Relaxed structures from a DFT study of the aqueous cleavage of the Si-O bond of Si(OSiH3)2(OH)-OSiH3 (a cluster model of SiO2) by OH⁻ with N(CH3)4⁺; 3 further explicit waters, its parts already together

They can include metastable forms and fragments. Learned potentials proposed many of the starting structures.

The reactants' complex (4 C, 29 H, 1 N, 8 O and 4 Si atoms, singlet), relaxed in B3LYP-D4 in a continuum of water:
46
pbc="F F F"
O 0.278 -0.968 -1.364
Si 1.158 0.345 -1.366
O 0.272 1.725 -1.446
Si -1.056 2.476 -2.047
O 2.064 0.472 0.001
Si 3.224 1.369 0.74
O 2.203 0.424 -2.634
Si 3.48 -0.287 -3.38
O -2.304 -1.05 -1.907
C -0.758 2.069 1.975
N -1.174 0.717 2.472
C -1.913 -0.011 1.391
C -2.065 0.878 3.666
C 0.044 -0.068 2.857
O 0.282 -2.835 0.496
O 0.669 -2.828 -3.244
O -2.393 -3.324 -0.247
H -1.319 -0.969 -1.736
H -2.219 2.257 -1.155
H -0.768 3.929 -2.122
H -1.376 1.969 -3.405
H 2.744 2.754 0.966
H 4.449 1.411 -0.098
H 3.535 0.736 2.042
H 3.068 -0.762 -4.723
H 4.569 0.708 -3.528
H 3.975 -1.437 -2.583
H -2.38 -1.247 -2.852
H -0.205 2.578 2.773
H -0.122 1.935 1.094
H -1.659 2.634 1.71
H -2.227 -0.987 1.78
H -2.786 0.585 1.102
H -1.242 -0.147 0.537
H -2.352 -0.118 4.023
H -2.952 1.447 3.364
H -1.511 1.419 4.444
H 0.678 -0.176 1.972
H -0.277 -1.052 3.22
H 0.574 0.478 3.646
H 0.887 -3.522 0.178
H 0.341 -2.104 -0.19
H -0.028 -3.479 -3.083
H 0.527 -2.13 -2.545
H -1.465 -3.253 0.071
H -2.472 -2.563 -0.864

The products' complex (4 C, 29 H, 1 N, 8 O and 4 Si atoms, singlet), relaxed in B3LYP-D4 in a continuum of water:
46
pbc="F F F"
O 2.575 1.299 -2.244
Si 1.656 0.188 -1.484
O 2.219 -1.266 -1.948
Si 2.485 -2.844 -1.568
O 0.099 0.338 -2.005
Si -0.876 -0.055 -3.281
O 0.794 2.222 1.478
Si 0.24 2.05 2.985
O 1.701 0.267 0.125
C -2.869 -2.441 1.762
N -1.744 -1.866 0.956
C -0.454 -2.033 1.702
C -1.997 -0.407 0.716
C -1.654 -2.582 -0.356
O 2.797 3.824 0.858
O -0.672 2.902 -0.624
O 1.764 3.803 -1.697
H 2.318 2.254 -2.101
H 2.683 -2.994 -0.106
H 3.699 -3.295 -2.287
H 1.323 -3.66 -1.993
H -0.758 -1.501 -3.584
H -0.493 0.733 -4.477
H -2.266 0.268 -2.889
H -1.249 2.162 3.063
H 0.79 3.089 3.909
H 0.593 0.724 3.577
H 1.32 1.052 0.669
H -2.921 -1.906 2.717
H -2.668 -3.506 1.93
H -3.802 -2.312 1.2
H -0.278 -3.105 1.855
H -0.54 -1.516 2.665
H 0.35 -1.589 1.106
H -2.069 0.097 1.686
H -1.164 -0.001 0.133
H -2.937 -0.304 0.161
H -0.812 -2.17 -0.919
H -2.592 -2.431 -0.904
H -1.49 -3.649 -0.162
H 2.699 4.654 1.347
H 2.037 3.241 1.166
H -0.7 2.055 -1.099
H -0.184 2.679 0.222
H 2.214 3.93 -0.826
H 0.835 3.601 -1.433

An intermediate (4 C, 29 H, 1 N, 8 O and 4 Si atoms, singlet), relaxed in B3LYP-D4 in a continuum of water:
46
pbc="F F F"
O 1.162 -0.712 0.459
Si 0.373 -1.28 -0.931
O 1.62 -0.568 -1.926
Si 2.941 0.347 -1.692
O -0.863 -2.048 0.113
Si -2.493 -2.049 0.012
O -0.826 -0.369 -1.679
Si -0.754 0.657 -2.962
O 0.453 -3.831 1.826
C -2.218 2.34 0.192
N -1.248 2.605 1.304
C -1.578 3.913 1.956
C -1.339 1.503 2.316
C 0.143 2.659 0.747
O 3.349 -3.602 -1.377
O 0.754 -2.794 -1.596
O 3.045 -2.687 1.258
H 0.634 -0.852 1.258
H 2.641 1.635 -1.011
H 3.989 -0.35 -0.899
H 3.522 0.67 -3.024
H -3.1 -0.727 0.308
H -3 -3.011 1.028
H -2.984 -2.498 -1.319
H 0.096 1.844 -2.698
H -0.284 -0.019 -4.196
H -2.142 1.132 -3.192
H 1.379 -3.538 1.693
H -2.133 3.147 -0.544
H -1.965 1.376 -0.261
H -3.23 2.308 0.613
H -1.504 4.706 1.202
H -2.599 3.857 2.352
H -0.862 4.089 2.767
H -0.617 1.705 3.116
H -1.104 0.556 1.819
H -2.359 1.481 2.716
H 0.186 3.452 -0.008
H 0.376 1.688 0.3
H 0.838 2.873 1.568
H -0.067 -3.225 1.251
H 3.363 -4.564 -1.488
H 2.408 -3.338 -1.54
H 0.203 -3.502 -1.232
H 2.525 -1.892 1.014
H 3.266 -3.085 0.385
